Relaxed point defects in SiSe2 (I-42d)

Each is one defect in a periodic cell, named by the atoms that it adds and removes. Nearby atoms may have rearranged, and its site needn't be the most stable one. Unless it was free, the lattice is the bulk crystal's, which may come from another functional.

B in place of one Si atom (BSe48Si23, charge -1), loosely relaxed in r2SCAN:
72
Lattice="0 0 15.181 0 -19.5035 0 19.5035 0 0" pbc="T T T"
Se 17.572 -15.637 0.178
Se 1.969 -4.077 0.173
B 18.84 -17.239 0.608
Si 0.682 -2.212 0.597
Se 17.758 -18.875 1.291
Se 1.972 -0.486 1.319
Se 0.524 -12.837 1.388
Se 18.971 -6.721 1.428
Si 18.788 -14.765 1.835
Si 0.712 -4.844 1.899
Se 0.486 -16.615 2.225
Se 18.977 -2.991 2.382
Se 17.611 -10.274 2.461
Se 1.901 -9.284 2.464
Si 18.826 -12.111 3.153
Si 0.679 -7.488 3.192
Se 17.523 -13.908 3.582
Se 1.979 -5.664 3.625
Se 4.068 -11.765 3.965
Se 15.451 -7.779 3.963
Si 2.228 -10.458 4.385
Si 17.268 -9.122 4.38
Se 0.453 -11.69 5.103
Se 19.048 -7.89 5.126
Se 12.778 -10.263 5.204
Se 6.72 -9.249 5.208
Si 4.856 -10.507 5.686
Si 14.65 -9.021 5.689
Se 16.49 -10.279 6.191
Se 2.998 -9.274 6.185
Se 9.286 -11.656 6.263
Se 10.219 -7.848 6.261
Si 7.484 -10.439 6.989
Si 12.02 -9.069 6.985
Se 5.672 -11.762 7.415
Se 13.837 -7.752 7.409
Se 11.757 -13.834 7.77
Se 7.745 -5.672 7.767
Si 10.437 -12.017 8.194
Si 9.067 -7.489 8.191
Se 11.656 -10.218 8.919
Se 7.847 -9.285 8.919
Se 9.247 -16.496 8.998
Se 10.245 -3.004 8.993
Si 10.498 -14.646 9.495
Si 9.004 -4.86 9.491
Se 9.249 -12.781 9.979
Se 10.256 -6.723 9.975
Se 11.646 -19.063 10.054
Se 7.835 -0.457 10.071
Si 10.427 -17.274 10.792
Si 9.075 -2.235 10.798
Se 11.75 -15.45 11.217
Se 7.754 -4.063 11.217
Se 5.655 -17.476 11.564
Se 13.865 -1.99 11.598
Si 7.443 -18.812 12.005
Si 12.052 -0.677 12.005
Se 9.27 -17.62 12.717
Se 10.239 -1.895 12.719
Se 16.525 -18.942 12.762
Se 2.938 -0.402 12.771
Si 4.799 -18.714 13.301
Si 14.702 -0.686 13.299
Se 12.803 -18.955 13.757
Se 6.664 -0.489 13.778
Se 19.046 -1.864 13.85
Se 0.348 -17.538 14.019
Si 2.154 -18.736 14.596
Si 17.324 -0.534 14.621
Se 4.038 -17.459 15.023
Se 15.487 -1.875 15.055

B in place of one Si atom (BSe48Si23, charge +1), loosely relaxed in r2SCAN:
72
Lattice="0 0 15.181 0 -19.5035 0 19.5035 0 0" pbc="T T T"
Se 3.853 -17.814 0.006
Se 1.918 -4.087 0.048
Se 15.362 -1.577 0.092
Si 0.286 -2.569 0.26
Se 0.972 -0.397 1.073
Se 18.213 -19.26 1.168
Se 1.059 -16.143 1.297
Si 19.257 -14.255 1.291
Se 0.947 -12.326 1.283
Se 19.076 -6.983 1.27
Si 0.628 -5.031 1.737
Se 18.598 -3.326 2.009
Se 17.647 -10.228 2.417
Se 2.089 -9.254 2.602
Se 17.851 -13.922 3.031
Si 19.028 -11.943 3.033
Si 0.699 -7.548 3.186
Se 1.875 -5.593 3.531
Se 15.403 -7.861 3.953
Se 4.131 -11.779 4.132
Si 17.248 -9.132 4.378
Si 2.312 -10.467 4.525
Se 0.459 -11.696 5.09
Se 19.017 -7.854 5.093
Se 12.777 -10.338 5.276
Se 6.709 -9.214 5.356
Si 14.647 -9.1 5.719
Si 4.891 -10.503 5.87
Se 16.53 -10.339 6.163
Se 9.291 -11.626 6.36
Se 2.983 -9.322 6.364
Se 10.283 -7.851 6.36
Si 7.515 -10.402 7.127
Si 12.054 -9.122 7.064
Se 13.903 -7.83 7.457
Se 5.711 -11.734 7.596
Se 11.665 -13.888 7.947
Se 7.888 -5.634 7.929
Si 10.405 -12.011 8.305
Si 9.173 -7.489 8.311
Se 11.694 -10.253 9.006
Se 7.911 -9.252 9.049
Se 9.067 -16.45 9.167
Se 10.356 -3.014 9.275
Si 10.34 -14.601 9.656
Si 9.144 -4.919 9.687
Se 9.154 -12.694 10.087
Se 10.409 -6.777 10.092
Se 11.467 -18.998 10.227
Se 7.759 -0.616 10.284
Si 10.23 -17.211 10.962
Si 9.095 -2.327 11.036
Se 11.52 -15.397 11.446
Se 7.89 -4.213 11.464
Se 5.469 -17.746 11.754
Se 13.756 -1.854 11.8
Si 7.372 -18.961 12.186
Si 11.901 -0.559 12.183
Se 16.43 -18.818 12.842
Se 9.07 -17.607 12.89
Se 2.908 -0.836 12.947
Se 10.179 -1.832 12.983
Se 0.455 -17.526 13.328
Si 14.523 -0.476 13.43
Si 4.772 -19.047 13.468
Se 18.774 -2.098 13.476
Se 12.672 -18.743 13.892
Se 6.658 -0.677 14.007
Si 2.016 -18.812 14.339
Se 18.34 -14.823 14.449
Si 17.264 -0.676 14.443
B 0.147 -16.228 14.749

B in place of one Si atom (BSe48Si23, atomic moments summing to 0.6 μB), loosely relaxed in r2SCAN:
72
Lattice="0 0 15.181 0 -19.5035 0 19.5035 0 0" pbc="T T T"
Se 4.043 -17.823 0.027
Se 15.435 -1.416 0.161
B 19.205 -17.096 0.278
Si 0.37 -2.401 0.336
Se 18.125 -18.634 1.156
Se 0.608 -12.682 1.16
Se 18.801 -6.926 1.228
Se 1.506 -0.611 1.225
Si 19.041 -14.663 1.623
Si 0.462 -5.006 1.64
Se 0.912 -16.435 1.818
Se 18.631 -3.196 2.072
Se 1.888 -9.283 2.298
Se 17.569 -10.355 2.351
Si 18.935 -12.077 3.01
Si 0.557 -7.571 3.019
Se 17.773 -13.995 3.41
Se 1.778 -5.667 3.374
Se 4.203 -11.603 3.871
Se 15.338 -7.953 3.895
Si 2.308 -10.383 4.247
Si 17.195 -9.228 4.288
Se 0.574 -11.699 4.945
Se 18.966 -7.945 4.976
Se 12.725 -10.41 5.271
Se 6.767 -9.095 5.251
Si 4.884 -10.34 5.643
Si 14.618 -9.184 5.675
Se 2.982 -9.123 6.025
Se 16.495 -10.429 6.094
Se 9.209 -11.619 6.341
Se 10.28 -7.865 6.335
Si 7.455 -10.324 7.043
Si 12.032 -9.16 7.046
Se 5.585 -11.58 7.426
Se 13.906 -7.907 7.427
Se 11.592 -13.879 7.888
Se 7.923 -5.588 7.902
Si 10.327 -12.016 8.281
Si 9.168 -7.468 8.279
Se 11.62 -10.263 8.992
Se 7.855 -9.209 8.984
Se 9.082 -16.473 9.212
Se 10.45 -3.02 9.233
Si 10.328 -14.6 9.644
Si 9.198 -4.89 9.66
Se 9.093 -12.718 10.066
Se 10.413 -6.788 10.065
Se 11.609 -18.939 10.23
Se 7.911 -0.565 10.241
Si 10.322 -17.197 10.98
Si 9.21 -2.29 11
Se 11.579 -15.336 11.404
Se 7.968 -4.157 11.437
Se 5.636 -17.688 11.755
Se 13.911 -1.749 11.842
Si 7.491 -18.944 12.172
Si 12.022 -0.513 12.188
Se 16.426 -18.593 12.895
Se 9.211 -17.628 12.918
Se 10.316 -1.845 12.938
Se 3.057 -0.762 12.876
Si 4.883 -19.008 13.458
Si 14.609 -0.351 13.502
Se 18.783 -1.825 13.621
Se 0.563 -17.605 13.69
Se 12.69 -18.691 13.923
Se 6.78 -0.688 13.943
Si 2.174 -18.944 14.506
Si 17.302 -0.354 14.563
Se 1.674 -4.201 15.051
Se 17.805 -15.616 15.156
